Relaxed surfaces of IrTi11O24 (C2)

Miller indices refer to the conventional cell with roughly a = 12.1 Å, b = 9.6 Å, c = 7.6 Å, beta = 108.4°. A slab's termination, or an adsorbate's site, needn't be the most stable one. Unless it was free, the lattice is the bulk crystal's, which may come from another functional.

A (100) slab with CO added as an adsorbate (1 C, 4 Ir, 97 O and 44 Ti atoms), relaxed in r2SCAN+U with the first 48 atoms held:
146
Lattice="9.5694 0 0 0 15.1683 0 0 0 24.4037" pbc="T T F"
O 7.535 0.005 6.048
O 5.244 1.897 6.041
O 9.153 1.896 5.972
O 9.199 5.682 6.013
O 7.557 7.586 6.033
O 9.187 9.48 6.02
O 7.558 11.375 6.035
O 9.199 13.28 6.012
O 7.536 3.787 6.05
O 5.307 9.482 6.147
O 1.822 -0.001 6.166
O 1.823 3.794 6.163
O 5.382 5.669 6.19
O 1.841 7.578 6.189
O 1.843 11.383 6.186
O 5.382 13.285 6.19
Ti 0.01 0.017 6.339
Ti 0.008 3.775 6.334
Ti 0.02 11.369 6.346
Ti 7.089 1.896 6.361
Ti 7.176 5.692 6.369
Ti 0.022 7.592 6.351
Ti 7.115 9.48 6.366
Ti 7.176 13.271 6.369
Ti 2.39 0.007 7.919
O 2.839 1.898 7.941
Ir 4.863 1.897 7.947
Ti 2.385 3.785 7.914
Ti 2.402 7.507 7.939
Ti 2.397 11.453 7.934
O 2.816 5.655 8.007
Ti 4.866 5.682 7.967
O 4.384 7.511 8.038
O 2.856 9.482 8.028
Ir 4.781 9.48 8.029
O 4.383 11.45 8.046
O 2.815 13.303 8.007
Ti 4.866 13.276 7.967
O 0.315 0.037 8.113
O 0.314 3.756 8.107
O 4.432 3.814 8.076
O 0.304 7.578 8.121
O 0.304 11.384 8.115
O 4.431 15.146 8.068
O 6.915 1.893 8.154
O 6.889 5.701 8.154
O 6.875 9.476 8.157
O 6.888 13.267 8.154
O 1.966 0.017 9.941
O 1.95 3.773 9.933
O 1.968 7.58 9.929
O 1.951 11.38 9.934
O 5.189 1.887 10.013
O 5.245 5.695 10.003
O 9.167 5.69 10.035
O 5.187 9.473 10.007
O 9.148 9.475 10.043
O 5.244 13.28 10.002
O 9.167 13.284 10.035
Ti 0.011 0.002 10.095
O 7.574 -0.001 10.114
O 9.146 1.889 10.061
O 7.569 3.792 10.099
Ti 9.533 3.788 10.088
O 7.578 7.582 10.12
Ti 9.563 7.576 10.094
O 7.572 11.379 10.104
Ti 9.53 11.386 10.089
Ti 7.179 1.885 10.185
Ti 7.182 5.689 10.161
Ti 7.194 9.475 10.165
Ti 7.183 13.287 10.161
Ti 2.394 3.797 11.733
Ti 2.396 11.384 11.736
O 2.783 1.894 11.832
Ti 4.746 1.893 11.824
O 2.791 5.689 11.801
Ti 4.78 5.687 11.819
Ti 2.398 7.577 11.76
O 2.79 9.477 11.808
Ti 4.754 9.479 11.835
O 2.788 13.273 11.812
Ti 4.778 13.275 11.817
Ti 2.39 15.164 11.791
O 0.402 3.796 11.905
O 4.36 3.797 11.857
O 0.459 7.582 11.915
O 4.383 7.577 11.89
O 0.402 11.383 11.905
O 4.361 11.381 11.858
O 0.454 15.164 11.921
O 4.379 15.162 11.893
O 6.736 1.901 11.989
O 6.753 5.677 11.993
O 6.736 9.484 11.977
O 6.752 13.266 11.992
O 5.096 1.928 13.803
O 9.215 1.869 13.847
O 2.123 3.799 13.763
O 5.099 5.658 13.801
O 9.217 5.709 13.84
O 2.104 7.579 13.763
O 5.093 9.507 13.801
O 9.217 9.453 13.842
O 2.123 11.359 13.761
O 5.096 13.241 13.794
O 9.21 13.295 13.844
O 2.092 15.162 13.796
O 7.615 0 13.913
Ti 0.062 7.574 13.938
O 7.623 7.582 13.912
Ti 0.071 15.16 13.942
Ti 7.17 1.88 14
Ir 0.069 3.783 13.966
O 7.613 3.786 13.98
Ti 7.179 5.694 13.992
Ti 7.172 9.467 13.988
Ir 0.066 11.365 13.963
O 7.612 11.367 13.972
Ti 7.181 13.285 13.99
Ti 2.374 7.581 15.544
Ti 4.779 1.908 15.567
Ti 2.295 3.801 15.554
Ti 4.792 5.674 15.571
Ti 4.789 9.492 15.575
Ti 2.296 11.365 15.552
Ti 4.784 13.26 15.558
Ti 2.35 15.167 15.619
O 6.603 5.708 15.746
O 0.572 7.581 15.713
O 6.601 9.456 15.742
O 6.595 13.289 15.742
O 0.534 15.166 15.725
O 6.593 1.872 15.75
O 4.388 -0.001 15.887
O 2.732 1.913 15.874
O 0.448 3.821 15.873
O 4.365 3.794 15.928
O 2.743 5.686 15.879
O 4.394 7.585 15.895
O 2.736 9.482 15.88
O 0.449 11.424 15.87
O 4.366 11.371 15.925
O 2.739 13.253 15.868
C 2.044 15.132 18.08
O 1.713 15.096 19.152

A (100) slab with CO added as an adsorbate (1 C, 4 Ir, 97 O and 44 Ti atoms), relaxed in r2SCAN+U with the first 48 atoms held:
146
Lattice="9.5694 0 0 0 15.1683 0 0 0 24.4037" pbc="T T F"
O 7.535 0.005 6.048
O 5.244 1.897 6.041
O 9.153 1.896 5.972
O 9.199 5.682 6.013
O 7.557 7.586 6.033
O 9.187 9.48 6.02
O 7.558 11.375 6.035
O 9.199 13.28 6.012
O 7.536 3.787 6.05
O 5.307 9.482 6.147
O 1.822 -0.001 6.166
O 1.823 3.794 6.163
O 5.382 5.669 6.19
O 1.841 7.578 6.189
O 1.843 11.383 6.186
O 5.382 13.285 6.19
Ti 0.01 0.017 6.339
Ti 0.008 3.775 6.334
Ti 0.02 11.369 6.346
Ti 7.089 1.896 6.361
Ti 7.176 5.692 6.369
Ti 0.022 7.592 6.351
Ti 7.115 9.48 6.366
Ti 7.176 13.271 6.369
Ti 2.39 0.007 7.919
O 2.839 1.898 7.941
Ir 4.863 1.897 7.947
Ti 2.385 3.785 7.914
Ti 2.402 7.507 7.939
Ti 2.397 11.453 7.934
O 2.816 5.655 8.007
Ti 4.866 5.682 7.967
O 4.384 7.511 8.038
O 2.856 9.482 8.028
Ir 4.781 9.48 8.029
O 4.383 11.45 8.046
O 2.815 13.303 8.007
Ti 4.866 13.276 7.967
O 0.315 0.037 8.113
O 0.314 3.756 8.107
O 4.432 3.814 8.076
O 0.304 7.578 8.121
O 0.304 11.384 8.115
O 4.431 15.146 8.068
O 6.915 1.893 8.154
O 6.889 5.701 8.154
O 6.875 9.476 8.157
O 6.888 13.267 8.154
O 1.966 0.017 9.927
O 1.951 3.777 9.931
O 1.969 7.578 9.928
O 1.952 11.378 9.934
O 5.19 1.892 10.015
O 5.245 5.694 10.016
O 9.166 5.69 10.033
O 5.187 9.472 10.007
O 9.147 9.474 10.042
O 5.246 13.278 10.003
O 9.166 13.283 10.033
O 7.575 -0.001 10.114
Ti 9.566 0.003 10.092
O 9.145 1.892 10.06
O 7.568 3.794 10.101
Ti 9.533 3.794 10.087
O 7.577 7.581 10.122
Ti 9.562 7.572 10.094
O 7.572 11.378 10.106
Ti 9.531 11.383 10.089
Ti 7.179 1.891 10.185
Ti 7.169 5.691 10.164
Ti 7.194 9.472 10.165
Ti 7.182 13.283 10.162
Ti 2.398 3.8 11.729
Ti 2.398 11.383 11.735
O 2.789 1.894 11.816
Ti 4.749 1.894 11.827
O 2.796 5.688 11.806
Ti 2.402 7.575 11.756
O 2.793 9.478 11.805
Ti 4.755 9.478 11.836
O 2.792 13.273 11.8
Ti 4.781 13.274 11.821
Ti 2.397 15.164 11.755
O 0.407 3.801 11.903
O 4.366 3.797 11.874
Ti 4.789 5.687 11.856
O 0.461 7.582 11.913
O 4.387 7.578 11.9
O 0.405 11.383 11.904
O 4.364 11.382 11.862
O 0.459 15.164 11.914
O 4.382 15.161 11.888
O 6.739 1.9 11.99
O 6.758 5.678 11.998
O 6.739 9.483 11.977
O 6.755 13.268 11.994
O 5.102 1.91 13.808
O 9.222 1.869 13.843
O 2.126 3.784 13.76
O 5.113 5.664 13.832
O 9.225 5.71 13.842
O 2.107 7.582 13.756
O 5.097 9.517 13.8
O 9.221 9.453 13.841
O 2.126 11.369 13.762
O 5.1 13.245 13.802
O 9.217 13.294 13.844
O 2.104 15.162 13.762
O 7.625 -0.001 13.919
Ti 0.066 7.571 13.938
O 7.627 7.584 13.914
Ti 0.065 15.16 13.938
Ti 7.174 1.883 14.001
Ir 0.073 3.782 13.963
O 7.618 3.783 13.976
Ti 7.18 5.695 13.996
Ti 7.177 9.465 13.988
Ir 0.071 11.366 13.962
O 7.617 11.369 13.97
Ti 7.184 13.281 13.993
Ti 2.31 3.791 15.548
Ti 2.385 7.583 15.533
Ti 2.374 15.164 15.542
Ti 4.789 1.897 15.575
Ti 4.816 5.681 15.64
Ti 4.791 9.504 15.571
Ti 2.296 11.377 15.556
Ti 4.794 13.259 15.571
O 0.576 -0.001 15.715
O 0.585 7.582 15.712
O 6.605 9.461 15.74
O 6.606 13.287 15.746
O 6.604 1.875 15.753
O 6.643 5.707 15.752
O 2.74 1.898 15.874
O 0.464 3.833 15.869
O 4.373 3.779 15.927
O 2.758 5.685 15.869
O 4.403 7.601 15.892
O 2.741 9.489 15.871
O 0.451 11.417 15.87
O 4.37 11.378 15.936
O 2.746 13.265 15.87
O 4.396 15.164 15.904
C 5.089 5.638 18.096
O 5.366 5.56 19.18

A (100) slab with CO added as an adsorbate (1 C, 4 Ir, 97 O and 44 Ti atoms), relaxed in r2SCAN+U with the first 48 atoms held:
146
Lattice="9.5694 0 0 0 15.1683 0 0 0 24.4037" pbc="T T F"
O 7.535 0.005 6.048
O 5.244 1.897 6.041
O 9.153 1.896 5.972
O 9.199 5.682 6.013
O 7.557 7.586 6.033
O 9.187 9.48 6.02
O 7.558 11.375 6.035
O 9.199 13.28 6.012
O 7.536 3.787 6.05
O 5.307 9.482 6.147
O 1.822 -0.001 6.166
O 1.823 3.794 6.163
O 5.382 5.669 6.19
O 1.841 7.578 6.189
O 1.843 11.383 6.186
O 5.382 13.285 6.19
Ti 0.01 0.017 6.339
Ti 0.008 3.775 6.334
Ti 0.02 11.369 6.346
Ti 7.089 1.896 6.361
Ti 7.176 5.692 6.369
Ti 0.022 7.592 6.351
Ti 7.115 9.48 6.366
Ti 7.176 13.271 6.369
Ti 2.39 0.007 7.919
O 2.839 1.898 7.941
Ir 4.863 1.897 7.947
Ti 2.385 3.785 7.914
Ti 2.402 7.507 7.939
Ti 2.397 11.453 7.934
O 2.816 5.655 8.007
Ti 4.866 5.682 7.967
O 4.384 7.511 8.038
O 2.856 9.482 8.028
Ir 4.781 9.48 8.029
O 4.383 11.45 8.046
O 2.815 13.303 8.007
Ti 4.866 13.276 7.967
O 0.315 0.037 8.113
O 0.314 3.756 8.107
O 4.432 3.814 8.076
O 0.304 7.578 8.121
O 0.304 11.384 8.115
O 4.431 15.146 8.068
O 6.915 1.893 8.154
O 6.889 5.701 8.154
O 6.875 9.476 8.157
O 6.888 13.267 8.154
O 1.969 0.012 9.923
O 1.952 3.78 9.935
O 1.965 7.582 9.942
O 5.203 1.886 10.016
O 5.247 5.699 10.003
Ti 9.548 7.581 10.044
O 5.169 9.473 9.999
O 9.138 9.47 10.01
O 1.945 11.388 9.957
O 5.249 13.281 10.007
O 9.149 1.887 10.051
O 7.575 3.8 10.101
Ti 9.56 3.777 10.098
O 9.179 5.706 10.057
O 7.581 7.586 10.103
O 7.57 11.37 10.106
Ti 9.562 11.379 10.125
O 9.176 13.27 10.072
Ti 0.004 15.165 10.097
O 7.58 15.159 10.119
Ti 7.187 1.886 10.184
Ti 7.193 5.681 10.158
Ti 7.195 9.487 10.153
Ti 7.185 13.272 10.163
Ti 2.399 0 11.757
O 2.804 1.893 11.801
Ti 4.766 1.89 11.836
Ti 2.399 3.785 11.764
O 4.372 3.802 11.846
O 2.795 5.697 11.806
Ti 4.786 5.671 11.811
Ti 2.451 7.584 11.758
O 2.79 9.482 11.838
Ti 4.749 9.517 11.811
Ti 2.372 11.397 11.798
O 2.791 13.28 11.8
Ti 4.785 13.281 11.831
O 0.469 0.016 11.911
O 0.401 3.791 11.898
O 4.381 7.585 11.911
O 0.431 7.673 11.922
O 0.402 11.26 11.939
O 4.359 11.387 11.858
O 4.396 15.163 11.896
O 6.755 1.903 11.988
O 6.763 5.718 11.988
O 6.712 9.479 11.972
O 6.755 13.227 11.994
O 2.141 3.761 13.744
Ti 0.042 7.472 13.742
O 2.11 0.007 13.756
O 5.1 1.945 13.804
O 5.128 5.603 13.799
O 2.089 7.551 13.772
O 7.699 7.668 13.83
O 5.066 9.588 13.82
O 2.136 11.446 13.792
O 5.103 13.238 13.808
O 9.18 13.283 13.756
O 9.188 1.815 13.89
Ir 0.092 3.764 13.945
O 7.618 3.838 13.939
O 9.321 5.736 13.934
Ti 0.083 15.142 13.949
O 7.589 15.142 13.909
Ti 7.224 1.862 13.998
Ti 7.175 5.667 13.988
Ti 7.011 9.497 14.011
O 7.634 11.253 13.987
Ti 7.23 13.264 13.974
Ir 0.095 11.374 14.068
O 9.466 9.348 14.66
Ti 2.406 0.022 15.544
Ti 2.503 7.549 15.524
Ti 4.824 1.927 15.571
Ti 2.212 3.755 15.576
Ti 4.798 5.61 15.572
Ti 4.717 9.579 15.619
Ti 2.28 11.483 15.612
Ti 4.847 13.302 15.578
O 6.645 1.904 15.735
O 6.615 5.772 15.729
O 6.665 13.252 15.726
O 0.613 15.118 15.718
O 4.374 7.58 15.827
O 6.512 9.395 15.775
O 4.471 0.028 15.876
O 2.778 1.896 15.889
O 2.726 5.698 15.864
O 0.522 7.642 15.87
O 2.704 9.468 15.876
O 2.833 13.333 15.902
O 0.486 3.755 15.956
O 4.412 3.81 15.969
C 9.551 8.875 15.975
O 4.393 11.396 16.003
O 0.565 11.664 16.012
O 9.171 9.395 16.963

A (100) slab with CO added as an adsorbate (1 C, 4 Ir, 97 O and 44 Ti atoms), relaxed in r2SCAN+U with the first 48 atoms held:
146
Lattice="9.5694 0 0 0 15.1683 0 0 0 24.4037" pbc="T T F"
O 7.535 0.005 6.048
O 5.244 1.897 6.041
O 9.153 1.896 5.972
O 9.199 5.682 6.013
O 7.557 7.586 6.033
O 9.187 9.48 6.02
O 7.558 11.375 6.035
O 9.199 13.28 6.012
O 7.536 3.787 6.05
O 5.307 9.482 6.147
O 1.822 -0.001 6.166
O 1.823 3.794 6.163
O 5.382 5.669 6.19
O 1.841 7.578 6.189
O 1.843 11.383 6.186
O 5.382 13.285 6.19
Ti 0.01 0.017 6.339
Ti 0.008 3.775 6.334
Ti 0.02 11.369 6.346
Ti 7.089 1.896 6.361
Ti 7.176 5.692 6.369
Ti 0.022 7.592 6.351
Ti 7.115 9.48 6.366
Ti 7.176 13.271 6.369
Ti 2.39 0.007 7.919
O 2.839 1.898 7.941
Ir 4.863 1.897 7.947
Ti 2.385 3.785 7.914
Ti 2.402 7.507 7.939
Ti 2.397 11.453 7.934
O 2.816 5.655 8.007
Ti 4.866 5.682 7.967
O 4.384 7.511 8.038
O 2.856 9.482 8.028
Ir 4.781 9.48 8.029
O 4.383 11.45 8.046
O 2.815 13.303 8.007
Ti 4.866 13.276 7.967
O 0.315 0.037 8.113
O 0.314 3.756 8.107
O 4.432 3.814 8.076
O 0.304 7.578 8.121
O 0.304 11.384 8.115
O 4.431 15.146 8.068
O 6.915 1.893 8.154
O 6.889 5.701 8.154
O 6.875 9.476 8.157
O 6.888 13.267 8.154
O 1.966 0.016 9.927
O 1.95 3.774 9.932
O 1.968 7.583 9.929
O 1.952 11.379 9.947
O 5.19 1.891 10.014
O 5.246 5.694 10.003
O 9.166 5.69 10.034
O 5.185 9.477 10.006
O 9.148 9.476 10.043
O 5.244 13.275 10.002
O 9.167 13.282 10.033
O 7.574 -0.001 10.113
Ti 9.565 0.001 10.093
O 9.145 1.891 10.06
O 7.569 3.793 10.1
Ti 9.534 3.79 10.088
O 7.578 7.583 10.119
Ti 9.562 7.577 10.094
O 7.573 11.379 10.106
Ti 9.541 11.385 10.09
Ti 7.178 1.889 10.185
Ti 7.182 5.692 10.162
Ti 7.194 9.477 10.165
Ti 7.182 13.28 10.162
Ti 2.395 3.797 11.732
O 2.787 1.895 11.819
Ti 4.749 1.895 11.827
O 2.792 5.688 11.799
Ti 4.781 5.688 11.821
Ti 2.398 7.577 11.759
O 2.788 9.478 11.819
Ti 4.752 9.48 11.834
Ti 2.391 11.384 11.767
O 2.789 13.274 11.812
Ti 4.778 13.273 11.819
Ti 2.395 15.165 11.756
O 0.404 3.801 11.904
O 4.362 3.797 11.862
O 0.457 7.582 11.914
O 4.382 7.578 11.887
O 0.398 11.384 11.908
O 4.36 11.382 11.87
O 0.457 15.163 11.913
O 4.38 15.163 11.885
O 6.737 1.9 11.99
O 6.754 5.679 11.993
O 6.735 9.482 11.975
O 6.752 13.269 11.991
O 2.101 0.003 13.759
O 5.099 1.923 13.81
O 9.22 1.87 13.842
O 2.126 3.789 13.765
O 5.1 5.659 13.802
O 9.218 5.71 13.845
O 2.102 7.57 13.759
O 5.093 9.504 13.798
O 9.214 9.453 13.836
O 2.113 11.37 13.796
O 5.098 13.25 13.798
O 9.211 13.296 13.841
O 7.622 0.002 13.919
Ti 0.061 7.575 13.939
O 7.622 7.582 13.912
Ti 0.063 15.16 13.939
Ti 7.172 1.883 14.001
Ir 0.072 3.783 13.965
O 7.616 3.786 13.977
Ti 7.182 5.696 13.993
Ti 7.169 9.467 13.988
Ir 0.06 11.365 13.956
O 7.601 11.368 13.963
Ti 7.18 13.282 13.993
Ti 2.378 0.006 15.538
Ti 2.377 7.575 15.538
Ti 4.791 1.91 15.58
Ti 2.299 3.792 15.556
Ti 4.795 5.674 15.572
Ti 4.783 9.495 15.568
Ti 2.278 11.378 15.623
Ti 4.788 13.259 15.564
O 6.606 5.707 15.746
O 0.576 7.588 15.714
O 6.598 9.457 15.739
O 6.602 13.289 15.744
O 0.577 15.166 15.714
O 6.605 1.877 15.753
O 4.397 0.004 15.898
O 2.74 1.905 15.877
O 0.453 3.827 15.872
O 4.369 3.793 15.933
O 2.746 5.682 15.875
O 4.397 7.583 15.896
O 2.74 9.474 15.87
O 0.413 11.421 15.862
O 4.372 11.375 15.929
O 2.747 13.279 15.866
C 2.01 11.367 18.081
O 1.75 11.346 19.172

A (100) slab with CO added as an adsorbate (1 C, 4 Ir, 97 O and 44 Ti atoms), relaxed in r2SCAN+U with the first 48 atoms held:
146
Lattice="9.5694 0 0 0 15.1683 0 0 0 24.4037" pbc="T T F"
O 7.535 0.005 6.048
O 5.244 1.897 6.041
O 9.153 1.896 5.972
O 9.199 5.682 6.013
O 7.557 7.586 6.033
O 9.187 9.48 6.02
O 7.558 11.375 6.035
O 9.199 13.28 6.012
O 7.536 3.787 6.05
O 5.307 9.482 6.147
O 1.822 -0.001 6.166
O 1.823 3.794 6.163
O 5.382 5.669 6.19
O 1.841 7.578 6.189
O 1.843 11.383 6.186
O 5.382 13.285 6.19
Ti 0.01 0.017 6.339
Ti 0.008 3.775 6.334
Ti 0.02 11.369 6.346
Ti 7.089 1.896 6.361
Ti 7.176 5.692 6.369
Ti 0.022 7.592 6.351
Ti 7.115 9.48 6.366
Ti 7.176 13.271 6.369
Ti 2.39 0.007 7.919
O 2.839 1.898 7.941
Ir 4.863 1.897 7.947
Ti 2.385 3.785 7.914
Ti 2.402 7.507 7.939
Ti 2.397 11.453 7.934
O 2.816 5.655 8.007
Ti 4.866 5.682 7.967
O 4.384 7.511 8.038
O 2.856 9.482 8.028
Ir 4.781 9.48 8.029
O 4.383 11.45 8.046
O 2.815 13.303 8.007
Ti 4.866 13.276 7.967
O 0.315 0.037 8.113
O 0.314 3.756 8.107
O 4.432 3.814 8.076
O 0.304 7.578 8.121
O 0.304 11.384 8.115
O 4.431 15.146 8.068
O 6.915 1.893 8.154
O 6.889 5.701 8.154
O 6.875 9.476 8.157
O 6.888 13.267 8.154
O 1.966 0.018 9.927
O 1.951 3.778 9.931
O 1.969 7.579 9.928
O 1.952 11.379 9.933
O 5.19 1.892 10.015
O 5.245 5.694 10.016
O 9.167 5.69 10.034
O 5.188 9.472 10.008
O 9.147 9.474 10.041
O 5.246 13.278 10.003
O 9.167 13.283 10.035
O 7.574 -0.001 10.114
Ti 9.566 0.004 10.092
O 9.144 1.892 10.059
O 7.568 3.794 10.1
Ti 9.533 3.795 10.088
O 7.577 7.58 10.121
Ti 9.562 7.572 10.094
O 7.572 11.379 10.105
Ti 9.53 11.383 10.089
Ti 7.18 1.892 10.185
Ti 7.169 5.691 10.164
Ti 7.194 9.473 10.165
Ti 7.182 13.283 10.162
Ti 2.398 3.8 11.729
Ti 2.398 11.383 11.734
O 2.789 1.895 11.817
Ti 4.749 1.895 11.827
O 2.796 5.689 11.805
Ti 2.402 7.574 11.756
O 2.794 9.478 11.805
Ti 4.756 9.479 11.837
O 2.792 13.274 11.799
Ti 4.781 13.274 11.821
Ti 2.398 15.164 11.754
O 0.407 3.799 11.903
O 4.366 3.797 11.876
Ti 4.789 5.688 11.856
O 0.462 7.582 11.913
O 4.387 7.578 11.902
O 0.405 11.38 11.904
O 4.364 11.382 11.861
O 0.459 15.165 11.914
O 4.382 15.162 11.887
O 6.74 1.902 11.989
O 6.758 5.679 11.998
O 6.741 9.484 11.977
O 6.754 13.268 11.994
O 5.103 1.909 13.808
O 9.223 1.871 13.843
O 2.127 3.791 13.76
O 5.114 5.662 13.833
O 9.228 5.71 13.842
O 2.108 7.584 13.755
O 5.099 9.519 13.799
O 9.221 9.455 13.84
O 2.127 11.375 13.762
O 5.099 13.245 13.802
O 9.22 13.295 13.843
O 2.104 15.162 13.761
O 7.626 0 13.917
Ti 0.066 7.575 13.938
O 7.629 7.585 13.912
Ti 0.065 15.164 13.937
Ti 7.175 1.885 14
Ir 0.075 3.786 13.966
O 7.619 3.785 13.977
Ti 7.179 5.696 13.998
Ti 7.179 9.467 13.988
Ir 0.072 11.37 13.964
O 7.617 11.372 13.973
Ti 7.182 13.282 13.993
Ti 2.308 3.792 15.548
Ti 2.386 7.584 15.532
Ti 2.374 15.164 15.541
Ti 4.79 1.897 15.574
Ti 4.814 5.675 15.642
Ti 4.791 9.504 15.571
Ti 2.296 11.377 15.555
Ti 4.793 13.259 15.571
O 0.575 -0.002 15.714
O 0.586 7.582 15.712
O 6.606 9.458 15.74
O 6.606 13.29 15.745
O 6.605 1.875 15.752
O 6.645 5.71 15.753
O 2.742 1.899 15.87
O 0.463 3.817 15.872
O 4.373 3.779 15.924
O 2.757 5.685 15.87
O 4.402 7.601 15.892
O 2.742 9.489 15.869
O 0.451 11.397 15.872
O 4.37 11.378 15.936
O 2.744 13.265 15.871
O 4.395 15.164 15.905
C 5.092 5.697 18.098
O 5.379 5.703 19.183

A (100) slab (4 Ir, 96 O and 44 Ti atoms), relaxed in r2SCAN+U with the first 48 atoms held:
144
Lattice="9.5694 0 0 0 15.1683 0 0 0 24.4037" pbc="T T F"
O 7.535 0.005 6.048
O 5.244 1.897 6.041
O 9.153 1.896 5.972
O 9.199 5.682 6.013
O 7.557 7.586 6.033
O 9.187 9.48 6.02
O 7.558 11.375 6.035
O 9.199 13.28 6.012
O 7.536 3.787 6.05
O 5.307 9.482 6.147
O 1.822 -0.001 6.166
O 1.823 3.794 6.163
O 5.382 5.669 6.19
O 1.841 7.578 6.189
O 1.843 11.383 6.186
O 5.382 13.285 6.19
Ti 0.01 0.017 6.339
Ti 0.008 3.775 6.334
Ti 0.02 11.369 6.346
Ti 7.089 1.896 6.361
Ti 7.176 5.692 6.369
Ti 0.022 7.592 6.351
Ti 7.115 9.48 6.366
Ti 7.176 13.271 6.369
Ti 2.39 0.007 7.919
O 2.839 1.898 7.941
Ir 4.863 1.897 7.947
Ti 2.385 3.785 7.914
Ti 2.402 7.507 7.939
Ti 2.397 11.453 7.934
O 2.816 5.655 8.007
Ti 4.866 5.682 7.967
O 4.384 7.511 8.038
O 2.856 9.482 8.028
Ir 4.781 9.48 8.029
O 4.383 11.45 8.046
O 2.815 13.303 8.007
Ti 4.866 13.276 7.967
O 0.315 0.037 8.113
O 0.314 3.756 8.107
O 4.432 3.814 8.076
O 0.304 7.578 8.121
O 0.304 11.384 8.115
O 4.431 15.146 8.068
O 6.915 1.893 8.154
O 6.889 5.701 8.154
O 6.875 9.476 8.157
O 6.888 13.267 8.154
O 1.966 0.018 9.928
O 1.95 3.774 9.933
O 1.968 7.581 9.93
O 1.952 11.378 9.934
O 5.19 1.89 10.015
O 5.245 5.694 10.004
O 9.166 5.69 10.034
O 5.187 9.474 10.008
O 9.148 9.475 10.043
O 5.245 13.278 10.004
O 9.166 13.283 10.034
O 7.574 -0.001 10.115
Ti 9.567 0.002 10.093
O 9.144 1.891 10.06
O 7.568 3.793 10.1
Ti 9.535 3.79 10.088
O 7.578 7.582 10.12
Ti 9.564 7.577 10.095
O 7.572 11.379 10.106
Ti 9.531 11.385 10.09
Ti 7.177 1.89 10.186
Ti 7.181 5.691 10.163
Ti 7.192 9.474 10.166
Ti 7.18 13.283 10.163
Ti 2.395 3.797 11.733
Ti 2.397 11.384 11.737
O 2.787 1.894 11.821
Ti 4.749 1.894 11.829
O 2.792 5.688 11.801
Ti 4.781 5.687 11.823
Ti 2.398 7.577 11.761
O 2.791 9.478 11.809
Ti 4.755 9.479 11.838
O 2.792 13.274 11.801
Ti 4.781 13.274 11.823
Ti 2.396 15.164 11.757
O 0.404 3.802 11.904
O 4.362 3.797 11.864
O 0.459 7.582 11.915
O 4.383 7.578 11.891
O 0.405 11.384 11.904
O 4.364 11.382 11.865
O 0.458 15.163 11.914
O 4.382 15.162 11.89
O 6.737 1.901 11.99
O 6.754 5.679 11.994
O 6.737 9.484 11.978
O 6.754 13.267 11.994
O 5.099 1.922 13.812
O 9.22 1.869 13.841
O 2.125 3.789 13.765
O 5.1 5.659 13.803
O 9.218 5.71 13.846
O 2.104 7.579 13.762
O 5.095 9.507 13.803
O 9.219 9.454 13.841
O 2.126 11.37 13.764
O 5.099 13.245 13.803
O 9.217 13.295 13.846
O 2.103 15.162 13.763
O 7.623 0 13.92
Ti 0.064 7.576 13.941
O 7.623 7.584 13.913
Ti 0.065 15.161 13.942
Ti 7.172 1.883 14.004
Ir 0.071 3.783 13.966
O 7.615 3.786 13.98
Ti 7.181 5.696 13.996
Ti 7.174 9.467 13.992
Ir 0.07 11.367 13.965
O 7.615 11.369 13.972
Ti 7.183 13.282 13.996
Ti 2.376 7.582 15.544
Ti 2.377 15.166 15.543
Ti 4.788 1.909 15.58
Ti 2.299 3.792 15.557
Ti 4.792 5.675 15.573
Ti 4.788 9.493 15.577
Ti 2.299 11.376 15.557
Ti 4.792 13.259 15.573
O 0.577 0 15.715
O 6.605 5.708 15.747
O 0.576 7.585 15.714
O 6.603 9.458 15.742
O 6.606 13.288 15.747
O 6.604 1.875 15.753
O 4.396 0 15.899
O 2.74 1.902 15.872
O 0.452 3.825 15.872
O 4.368 3.793 15.932
O 2.746 5.685 15.87
O 4.396 7.586 15.897
O 2.74 9.486 15.873
O 0.452 11.416 15.87
O 4.369 11.374 15.93
O 2.747 13.266 15.87
